Relaxed structures: Cs2TlSb

Films of Cs2TlSb with (100) faces were cut to different thicknesses. Each has the bulk's composition, and bare surfaces. Indices refer to the conventional cell of the ordered crystal (Imm2). The in-plane lattice was held at the bulk's, and all atoms relaxed.

The (100) surface of Cs2TlSb (Imm2), 6.9 Å film, relaxed in r2SCAN:
12
Lattice="6.364 0 0 0 12.3943 0 0 0 17.596" pbc="T T F"
Cs 3.182 6.018 5.339
Sb 0 4.265 6.256
Cs 0 8.458 6.472
Tl 3.182 10.689 7.201
Cs 0 0.734 8.798
Cs 3.182 3.182 8.798
Tl 0 5.185 8.798
Sb 3.182 8.162 8.798
Tl 3.182 10.689 10.395
Cs 0 8.458 11.124
Sb 0 4.265 11.34
Cs 3.182 6.018 12.257

The (100) surface of Cs2TlSb (Imm2), 6.9 Å film, relaxed in PBEsol:
12
Lattice="6.2692 0 0 0 12.0026 0 0 0 17.596" pbc="T T F"
Cs 3.135 5.779 5.255
Sb 0 4.177 6.287
Cs 0 8.197 6.434
Tl 3.135 10.182 7.247
Cs 0 0.827 8.798
Cs 3.135 3.365 8.798
Tl 0 5.247 8.798
Sb 3.135 7.606 8.798
Tl 3.135 10.182 10.349
Cs 0 8.197 11.162
Sb 0 4.177 11.309
Cs 3.135 5.779 12.341

The (100) surface of Cs2TlSb (Imm2), 9.2 Å film, relaxed in r2SCAN:
16
Lattice="6.364 0 0 0 12.3943 0 0 0 19.8941" pbc="T T F"
Cs 3.182 3.343 5.187
Cs 0 7.976 6.447
Sb 0 4.194 6.972
Tl 3.182 11.968 7.086
Sb 3.182 9.431 8.229
Cs 0 0.87 8.717
Cs 3.182 3.261 9.282
Tl 0 5.576 9.476
Tl 3.182 11.773 10.418
Cs 0 9.458 10.612
Cs 3.182 7.067 11.177
Sb 0 3.234 11.665
Tl 0 5.771 12.808
Sb 3.182 10.391 12.922
Cs 3.182 1.779 13.447
Cs 0 9.54 14.707

The (100) surface of Cs2TlSb (Imm2), 9.2 Å film, relaxed in PBEsol:
16
Lattice="6.2692 0 0 0 12.0026 0 0 0 19.8941" pbc="T T F"
Cs 3.135 3.254 5.242
Cs 0 7.771 6.512
Sb 0 4.077 6.977
Tl 3.135 11.575 7.137
Sb 3.135 9.057 8.33
Cs 0 0.823 8.653
Cs 3.135 3.169 9.244
Tl 0 5.418 9.493
Tl 3.135 11.42 10.401
Cs 0 9.17 10.651
Cs 3.135 6.825 11.241
Sb 0 3.055 11.564
Tl 0 5.574 12.757
Sb 3.135 10.078 12.918
Cs 3.135 1.77 13.382
Cs 0 9.255 14.652

The (100) surface of Cs2TlSb (Imm2), 11.5 Å film, relaxed in r2SCAN:
20
Lattice="6.364 0 0 0 12.3943 0 0 0 22.1921" pbc="T T F"
Cs 3.182 4.166 4.377
Tl 3.182 10.553 5.861
Sb 0 4.093 6.373
Cs 0 7.875 6.863
Cs 0 0.476 7.723
Cs 3.182 2.822 8.503
Sb 3.182 10.374 8.642
Tl 0 4.913 9.23
Tl 3.182 0.105 11.096
Sb 0 2.451 11.096
Cs 3.182 7.035 11.096
Cs 0 10.213 11.096
Tl 0 4.913 12.962
Sb 3.182 10.374 13.55
Cs 3.182 2.822 13.689
Cs 0 0.476 14.469
Cs 0 7.875 15.329
Sb 0 4.093 15.819
Tl 3.182 10.553 16.331
Cs 3.182 4.166 17.815

The (100) surface of Cs2TlSb (Imm2), 11.5 Å film, relaxed in PBEsol:
20
Lattice="6.2692 0 0 0 12.0026 0 0 0 22.1921" pbc="T T F"
Cs 3.135 4.068 4.493
Tl 3.135 10.293 5.913
Sb 0 3.959 6.448
Cs 0 7.645 6.964
Cs 0 0.413 7.732
Cs 3.135 2.701 8.488
Sb 3.135 10.067 8.694
Tl 0 4.715 9.316
Tl 3.135 0.145 11.096
Sb 0 2.223 11.096
Cs 3.135 6.835 11.096
Cs 0 9.935 11.096
Tl 0 4.715 12.876
Sb 3.135 10.067 13.498
Cs 3.135 2.701 13.704
Cs 0 0.413 14.461
Cs 0 7.645 15.228
Sb 0 3.959 15.744
Tl 3.135 10.293 16.279
Cs 3.135 4.068 17.699

The (100) surface of Cs2TlSb (Imm2), 13.8 Å film, relaxed in r2SCAN:
24
Lattice="6.364 0 0 0 12.3943 0 0 0 24.4901" pbc="T T F"
Cs 3.182 3.217 4.667
Tl 3.182 11.658 6.044
Cs 0 7.925 6.418
Sb 0 3.856 6.59
Sb 3.182 10.124 8.39
Cs 0 0.462 8.606
Cs 3.182 2.734 8.998
Tl 0 5.34 9.048
Cs 3.182 6.675 10.653
Cs 0 9.088 10.835
Tl 3.182 11.7 11.187
Sb 0 3.343 11.33
Sb 3.182 9.54 13.16
Tl 0 5.503 13.303
Cs 3.182 2.89 13.655
Cs 0 0.478 13.837
Tl 3.182 11.537 15.443
Cs 0 8.931 15.492
Cs 3.182 6.66 15.884
Sb 0 3.927 16.1
Sb 3.182 10.053 17.9
Cs 3.182 1.728 18.072
Tl 0 5.461 18.447
Cs 0 9.414 19.823

The (100) surface of Cs2TlSb (Imm2), 13.8 Å film, relaxed in PBEsol:
24
Lattice="6.2692 0 0 0 12.0026 0 0 0 24.4901" pbc="T T F"
Cs 3.135 3.179 4.752
Tl 3.135 11.407 6.154
Cs 0 7.712 6.546
Sb 0 3.697 6.647
Sb 3.135 9.82 8.475
Cs 0 0.415 8.677
Cs 3.135 2.594 9.022
Tl 0 5.133 9.114
Cs 3.135 6.468 10.632
Cs 0 8.793 10.906
Tl 3.135 11.35 11.222
Sb 0 3.151 11.331
Sb 3.135 9.152 13.159
Tl 0 5.349 13.268
Cs 3.135 2.791 13.584
Cs 0 0.466 13.859
Tl 3.135 11.134 15.376
Cs 0 8.596 15.468
Cs 3.135 6.416 15.813
Sb 0 3.819 16.015
Sb 3.135 9.698 17.843
Cs 3.135 1.711 17.944
Tl 0 5.406 18.337
Cs 0 9.18 19.738
